Relaxed structures from a DFT study of an N vacancy near the interface of Si3N4 on Si(111)

They can include metastable forms and reference structures, such as a clean host or a free molecule. Learned potentials proposed many of the starting structures, and made any amorphous part.

A periodic cell (H50N165Si344, net moment 1 μB), relaxed in HSE06:
559
Lattice="11.5491 13.3358 0 -11.5491 13.3358 0 -0.9832 0.6514 26.3475" pbc="T T T"
Si -0.368 20.115 0.152
Si 1.612 3.386 0.496
Si -4.115 6.501 0.457
Si -0.404 6.679 0.468
Si 1.615 16.716 0.492
Si -4.162 19.842 0.466
Si 3.629 20.271 0.55
Si 3.609 6.91 0.571
Si 1.802 23.559 0.645
Si -5.855 10.2 0.715
Si 1.79 10.167 0.659
Si 5.688 10.202 0.711
Si -0.314 13.607 0.741
Si 11.221 13.652 0.73
Si -6.272 16.931 0.715
Si 5.284 16.935 0.71
Si -8.057 13.528 0.764
Si 3.493 13.516 0.777
Si -2.221 10.225 0.933
Si -2.214 23.562 0.908
Si -2.204 3.386 0.997
Si -2.21 16.603 1.042
Si 7.491 13.518 1.148
Si 1.615 19.047 1.072
Si 1.641 5.681 1.19
Si -4.074 13.498 1.157
Si -0.199 22.345 1.211
Si -0.225 8.99 1.263
Si -2.143 18.98 1.336
Si -4.068 8.845 1.393
Si 7.478 8.853 1.385
Si -7.863 9.107 1.45
Si 3.692 9.088 1.455
Si -9.97 12.418 1.503
Si 1.588 12.376 1.506
Si 5.47 12.4 1.548
Si 5.446 19.098 1.529
Si -2.22 5.664 1.595
Si -6.093 12.393 1.558
Si -8.061 15.718 1.575
Si 3.491 15.718 1.571
Si 7.266 15.811 1.609
Si -6.119 19.089 1.554
Si -0.223 2.413 1.718
Si -0.19 15.711 1.724
Si -4.307 15.782 1.652
Si -2.119 12.411 1.806
Si 9.436 12.413 1.792
Si 1.653 19.038 3.597
Si 1.671 5.688 3.672
Si -0.221 9.01 3.719
Si -0.22 22.352 3.678
Si -4.098 8.98 3.795
Si 3.64 9.05 3.816
Si 7.453 8.978 3.784
Si -2.173 19.051 3.772
Si 3.634 22.393 3.809
Si -2.197 5.714 3.933
Si -9.918 12.402 3.871
Si -6.068 12.406 3.897
Si 1.636 12.391 3.874
Si 5.487 12.408 3.888
Si -7.994 15.722 3.921
Si 3.556 15.725 3.913
Si 7.387 15.756 3.946
Si -6.041 19.076 3.904
Si 5.512 19.086 3.888
Si -0.246 2.383 4.027
Si -4.174 15.745 3.975
Si -0.239 15.714 4.029
Si -2.122 12.387 4.086
Si 9.427 12.389 4.074
Si 1.697 7.902 4.539
Si 1.689 21.238 4.509
Si 3.565 4.615 4.645
Si -2.147 7.95 4.624
Si -4.126 11.246 4.603
Si 7.426 11.245 4.596
Si -7.98 11.271 4.618
Si 3.578 11.268 4.616
Si -0.24 17.978 4.604
Si 3.552 17.967 4.6
Si -2.137 21.265 4.569
Si -0.231 4.63 4.657
Si -6.026 7.958 4.674
Si 5.53 7.953 4.676
Si -0.213 11.205 4.689
Si -6.073 14.616 4.73
Si 1.675 14.591 4.75
Si 5.486 14.624 4.709
Si 9.332 14.638 4.746
Si -4.096 17.976 4.664
Si 7.418 17.963 4.715
Si -0.215 24.54 4.672
Si -9.88 14.596 4.752
Si -2.215 14.637 4.752
Si 1.694 7.908 6.934
Si 1.689 21.242 6.91
Si -2.166 21.267 6.945
Si -0.257 4.609 7.023
Si -2.17 7.942 6.988
Si -6.035 7.958 7.027
Si 5.518 7.955 7.029
Si -7.962 11.275 6.96
Si -4.138 11.278 6.977
Si -0.234 11.269 7.028
Si 3.592 11.274 6.96
Si 7.412 11.276 6.969
Si -7.963 17.935 7.028
Si 3.578 17.943 6.996
Si -4.091 17.961 7.021
Si -0.259 17.95 6.982
Si -0.236 24.603 7.013
Si -4.109 4.617 7.057
Si -9.874 14.609 7.095
Si -6.043 14.622 7.073
Si -2.21 14.619 7.098
Si 1.678 14.608 7.092
Si 5.509 14.623 7.057
Si 9.336 14.618 7.094
Si 1.691 10.142 7.722
Si -2.196 10.176 7.715
Si -0.236 20.161 7.743
Si -2.196 23.5 7.693
Si 1.686 23.474 7.709
Si -4.113 6.843 7.791
Si -0.234 6.827 7.763
Si 3.607 6.81 7.804
Si -6.051 10.187 7.801
Si 5.501 10.185 7.8
Si -11.813 13.509 7.837
Si -7.944 13.469 7.807
Si -0.261 13.512 7.845
Si 3.61 13.47 7.802
Si -6.004 16.856 7.846
Si 1.649 16.853 7.833
Si 5.522 16.852 7.849
Si 3.6 20.147 7.789
Si -4.102 20.178 7.778
Si -2.19 3.498 7.865
Si 1.654 3.512 7.858
Si -4.141 13.49 7.87
Si 7.406 13.488 7.863
Si -2.184 16.841 7.851
Si -2.199 10.18 10.038
Si 1.688 10.177 10.045
Si -2.2 23.509 10.019
Si 1.685 23.511 10.033
Si -4.136 6.829 10.14
Si -0.234 6.817 10.11
Si -7.923 13.464 10.137
Si 3.628 13.464 10.136
Si -4.129 20.164 10.13
Si -0.236 20.151 10.095
Si -2.205 3.475 10.243
Si 1.644 3.518 10.233
Si 3.626 6.784 10.174
Si -6.055 10.189 10.163
Si 5.495 10.188 10.164
Si -11.807 13.549 10.208
Si -0.256 13.55 10.216
Si -2.201 16.816 10.233
Si 5.561 16.847 10.238
Si -5.973 16.851 10.238
Si 1.642 16.857 10.215
Si 3.621 20.12 10.16
Si -4.148 13.485 10.265
Si 7.398 13.482 10.257
Si -0.254 9.077 10.719
Si -0.255 22.409 10.707
Si 3.559 9.024 10.84
Si -4.103 9.065 10.836
Si -7.931 15.7 10.829
Si 3.607 15.699 10.832
Si -4.102 22.399 10.832
Si 3.556 22.359 10.828
Si -2.195 5.737 10.871
Si -9.859 12.392 10.872
Si -2.175 12.368 10.89
Si 1.693 12.393 10.88
Si 9.372 12.362 10.873
Si -2.193 19.073 10.871
Si 1.683 5.755 11.015
Si 1.681 19.091 11.003
Si -0.278 2.439 11.122
Si -6.076 12.364 11.114
Si 5.472 12.362 11.113
Si -0.277 15.78 11.116
Si -5.992 19.063 11.106
Si 5.544 19.059 11.101
Si -4.097 15.689 11.165
Si 7.442 15.684 11.159
Si -0.286 9.082 13.007
Si -0.287 22.417 12.995
Si -7.933 15.7 13.128
Si 3.602 15.696 13.133
Si 3.468 22.384 13.141
Si -2.2 5.802 13.192
Si 3.469 9.047 13.154
Si -4.156 9.083 13.153
Si -2.173 12.345 13.213
Si 9.376 12.344 13.196
Si -9.883 12.456 13.207
Si 1.667 12.452 13.217
Si -2.197 19.139 13.194
Si -4.155 22.419 13.151
Si 1.77 5.807 13.405
Si 1.771 19.143 13.394
Si -6.151 12.328 13.55
Si 5.588 19.071 13.547
Si -0.296 2.568 13.559
Si 5.396 12.322 13.55
Si -4.072 15.649 13.65
Si 7.464 15.642 13.639
Si -0.296 15.908 13.555
Si -5.946 19.078 13.555
Si -2.19 8.044 13.877
Si -0.203 11.255 13.895
Si -2.188 21.382 13.874
Si -0.203 24.592 13.88
Si -6.12 8.092 13.986
Si 5.433 8.099 14
Si -4.105 11.249 14.016
Si 7.447 11.251 14.009
Si -9.869 14.709 14.024
Si 1.669 14.705 14.03
Si 1.521 8.065 14.078
Si -7.897 17.827 14.086
Si 3.639 17.821 14.097
Si 1.522 21.402 14.066
Si -0.259 5.034 14.207
Si -8.163 11.125 14.162
Si 3.387 11.122 14.177
Si -0.254 18.373 14.203
Si -3.923 4.655 14.337
Si -2.009 14.401 14.303
Si 9.529 14.399 14.289
Si -6.214 14.563 14.339
Si 5.317 14.554 14.34
Si -3.908 17.995 14.361
H -3.926 11.052 15.487
H 7.632 11.056 15.479
N -1.879 8.22 15.596
N -6.165 8.703 15.604
N 5.389 8.712 15.619
N 0.147 11.224 15.633
N -1.876 21.555 15.593
N 0.142 24.558 15.619
N -9.564 14.791 15.728
N 1.959 14.789 15.737
N -7.993 17.228 15.69
N 3.524 17.223 15.702
N -0.558 5.874 15.817
N 1.029 8.433 15.797
N -8.551 10.455 15.801
N 3.001 10.452 15.819
N 9.833 13.579 15.849
H -4.393 15.504 15.832
H 7.088 15.487 15.802
N -0.541 19.21 15.816
N 1.031 21.77 15.787
N -1.692 13.594 15.867
N -3.475 4.808 16.032
H -2.186 9.114 15.965
H -2.183 22.448 15.964
N -6.741 14.59 16.066
N 4.781 14.574 16.069
N -3.443 18.143 16.056
H -5.404 8.373 16.191
H 6.152 8.383 16.203
Si -0.432 7.617 16.313
Si 1.327 10.106 16.324
Si -8.183 15.591 16.304
Si 3.344 15.582 16.312
Si -0.427 20.954 16.308
Si 1.326 23.444 16.309
H -10.003 14.137 16.378
H 1.537 14.12 16.383
Si -1.851 5.017 16.636
Si -7.242 9.579 16.61
Si 4.306 9.575 16.632
Si -0.591 25.733 16.65
H -0.31 3.2 16.675
Si -0.579 12.401 16.669
H -0.287 16.514 16.698
Si -1.817 18.349 16.651
N -4.36 15.597 16.844
N 7.151 15.587 16.813
N -1.286 3.4 16.852
N -1.252 16.74 16.901
Si -2.766 13.393 17.216
Si 8.759 13.365 17.196
N -4.486 13.03 17.273
N 7.038 13.015 17.276
Si -4.422 17.289 17.302
Si 7.091 17.281 17.266
Si -7.504 17.738 17.283
Si 4.011 17.73 17.298
Si -5.586 14.502 17.379
Si 5.94 14.491 17.381
H 3.249 7.623 17.521
H -3.367 7.908 17.54
H -8.028 12.419 17.538
N -5.901 17.955 17.523
N 5.617 17.952 17.518
H 3.223 20.979 17.5
H -3.365 21.206 17.543
H 3.523 12.415 17.586
H 2.013 5.433 17.671
N -6.314 10.578 17.654
N 5.225 10.57 17.688
N -1.872 11.931 17.682
N -10.902 13.059 17.71
N 0.661 13.051 17.738
H 1.966 18.735 17.691
N -1.882 25.249 17.663
N 3.679 8.502 17.798
N 3.671 21.847 17.776
N -8.278 16.22 17.884
N 3.258 16.203 17.898
N 2.951 5.536 18.039
N -0.708 8.161 18.047
N 0.998 10.398 18.026
Si -4.922 11.514 18.024
Si 6.616 11.506 18.046
N -0.704 21.504 18.042
N 0.996 23.739 18.012
N 2.899 18.844 18.067
N -1.994 5.825 18.151
H -11.252 13.881 18.194
H 0.309 13.875 18.216
N -1.949 19.158 18.167
Si -1.918 2.724 18.283
Si -1.889 16.083 18.339
Si -2.278 7.452 18.395
N 9.38 14.383 18.428
Si -2.264 20.78 18.399
N -3.689 10.372 18.534
N 7.855 10.361 18.534
N 3.226 12.148 18.518
N -8.323 12.157 18.472
N -2.128 14.401 18.455
N -3.385 3.622 18.643
Si -9.988 11.941 18.682
Si 1.562 11.928 18.717
N -3.358 16.979 18.696
H -1.513 5.38 18.923
H -1.386 18.749 18.903
Si 0.091 9.339 19.043
N -6.414 14.777 19.006
N 5.127 14.767 19.022
Si 0.091 22.685 19.036
Si -7.09 11.161 19.147
Si -2.299 11.227 19.149
Si -2.304 24.556 19.136
H 0.138 3.526 19.151
Si 4.459 11.149 19.187
H 0.16 16.887 19.236
Si -7.114 8.381 19.289
Si 4.451 8.377 19.308
N -0.608 2.903 19.426
N -5.421 8.12 19.38
Si -7.781 15.899 19.447
N -5.407 21.447 19.392
N -5.661 12.07 19.46
N 5.893 12.06 19.495
H -4.202 14.434 19.534
H 7.325 14.424 19.539
Si 3.758 15.894 19.463
N -0.614 16.298 19.509
Si 3.087 5.577 19.749
Si -4.202 9.261 19.676
Si -4.192 22.589 19.685
Si 3.05 18.908 19.776
Si 8.685 14.01 19.937
H 1.649 15.025 19.946
H -9.902 15.068 19.907
N -3.075 7.785 19.995
N -1.196 10.161 20.011
Si -2.849 14.024 19.952
N -3.058 21.119 19.999
N -1.2 23.501 20.007
Si -5.977 13.581 20.148
N 3.686 20.464 20.128
Si -3.765 4.18 20.18
N 3.717 7.124 20.157
N -7.418 9.825 20.238
Si 5.586 13.582 20.172
Si -3.741 17.537 20.238
N -4.945 5.42 20.305
N 4.137 9.807 20.274
N -2.945 12.344 20.324
N 8.59 12.335 20.304
N -7.482 17.497 20.273
N 4.057 17.497 20.287
N -4.945 18.756 20.313
N 1.191 8.995 20.357
N -10.031 11.977 20.411
N 1.183 22.344 20.356
N 1.536 6.105 20.54
Si -4.719 7.021 20.478
N 1.52 11.955 20.452
N -9.106 15.323 20.483
N 2.434 15.33 20.511
Si -4.699 20.351 20.49
N 1.514 19.452 20.622
Si 2.212 7.685 20.837
H -2.469 7.892 20.814
Si 2.206 21.035 20.844
H -2.448 21.227 20.813
N -2.27 4.525 20.937
Si -1.179 3.162 21
Si -1.2 16.544 21.079
N -2.281 17.922 21.06
N -4.33 9.943 21.213
N 7.227 9.929 21.223
N -7.183 12.946 21.238
N -2.393 15.183 21.166
N 9.169 15.157 21.15
N 6.767 16.574 21.233
Si -6.048 17.751 21.234
Si 5.503 17.752 21.231
N 4.377 12.963 21.268
N -4.778 16.585 21.265
Si 1.372 23.84 21.344
Si 1.377 10.474 21.378
N -4.998 13.989 21.536
Si -8.786 12.523 21.592
Si 2.779 12.502 21.625
N 6.582 13.984 21.567
Si -3.789 11.553 21.715
Si 7.735 11.557 21.701
N 0.33 3.912 21.785
Si -1.324 10.1 21.787
Si -1.323 23.476 21.788
Si 0.665 5.571 21.903
N 0.312 17.292 21.879
Si 3.787 9.636 22.043
Si -7.757 9.68 22.002
Si -3.96 15.281 21.969
Si 7.612 15.3 21.971
Si 0.677 18.941 22.036
N -5.018 7.363 22.151
Si -9.483 15.305 22.196
Si 2.076 15.287 22.226
N -4.958 20.681 22.171
N -8.802 10.95 22.312
N 2.76 10.926 22.341
N 2.732 8.256 22.386
N 2.782 21.625 22.357
Si -2.118 5.04 22.527
N -0.837 6.206 22.524
Si -4.936 8.988 22.542
N 0.162 10.429 22.524
Si -6.066 13.127 22.542
N 0.161 23.857 22.493
N -2.412 11.167 22.604
Si 5.495 13.141 22.572
Si -4.905 22.309 22.562
N -2.429 24.533 22.589
N -9.137 13.683 22.743
Si -2.132 18.374 22.687
N -1.93 8.698 22.759
N 2.438 13.669 22.775
N -0.825 19.528 22.784
N -1.89 22.073 22.815
N -6.369 18.317 22.878
N 5.189 18.324 22.879
N -6.454 9.587 23.043
N -4.998 11.907 22.997
N 6.527 11.885 22.997
H 2.599 5.471 23.118
N 5.107 9.53 23.069
H 2.673 18.915 23.123
N 0.592 15.224 23.193
N -10.95 15.263 23.19
N -8.223 16.024 23.24
N -3.489 5.515 23.324
N 1.682 5.878 23.285
N 3.329 16.024 23.268
N -1.599 3.618 23.406
Si -5.087 6.116 23.393
N 1.754 19.29 23.351
Si -5.113 19.45 23.416
Si 0.098 3.529 23.492
Si 0.059 16.809 23.533
N -1.64 16.878 23.463
N -3.513 18.819 23.493
Si -1.063 7.473 23.656
N -3.764 15.131 23.656
N 7.815 15.245 23.668
Si 1.974 7.534 23.781
Si -2.634 9.923 23.79
Si -0.98 20.929 23.783
Si 2.06 20.956 23.78
Si -2.614 23.32 23.808
N -6.613 13.867 23.988
N 4.975 13.909 24.014
Si -8.264 14.406 24.01
Si 3.309 14.406 24.035
Si -7.158 17.169 24.006
Si 4.393 17.188 24.012
N 0.429 8.201 24.14
N -4.254 9.544 24.076
Si -5.587 10.672 24.064
Si 5.956 10.652 24.071
N 0.537 21.674 24.106
N -4.228 22.889 24.092
Si 0.195 9.937 24.181
Si 0.247 23.4 24.154
Si -2.422 2.673 24.589
Si -5.22 14.8 24.556
Si 6.364 14.869 24.563
Si -2.461 15.854 24.597
N -1.372 10.16 24.913
Si 0.593 14.995 24.902
Si -10.96 15.051 24.897
N -5.983 16.255 24.87
N 5.605 16.323 24.883
N -1.325 23.628 24.887
Si -3.191 5.703 25.006
H 3.906 7.944 24.974
H 2.029 11.183 24.972
H -9.463 11.276 24.992
H 3.977 21.408 24.999
N -1.862 6.871 25.134
N 0.631 3.49 25.165
N -4.81 6.454 25.157
N 2.964 7.63 25.178
H -6.621 12.243 25.21
H 4.95 12.248 25.214
N 0.626 16.776 25.179
H 6.287 16.998 25.221
Si -3.466 18.783 25.224
N -4.992 19.749 25.173
N 3.046 21.051 25.176
N 1.136 10.819 25.274
H -1.409 11.086 25.318
H -5.311 16.893 25.283
H -8.121 18.909 25.323
H 3.367 18.897 25.328
N 1.173 24.276 25.263
H -1.363 24.562 25.275
N -1.195 1.473 25.352
N -6.47 11.249 25.383
N 5.065 11.248 25.376
N -9.388 14.328 25.376
N 2.171 14.3 25.387
N -1.187 14.721 25.353
N -7.673 18.003 25.401
N 3.879 18.027 25.401
N -3.006 4.038 25.598
H -3.952 13.242 25.621
H 7.672 13.33 25.607
N -3.161 17.098 25.64
H -3.392 11.263 25.843
H 8.14 11.28 25.825
N -4.52 14.041 25.868
N 7.079 14.106 25.865
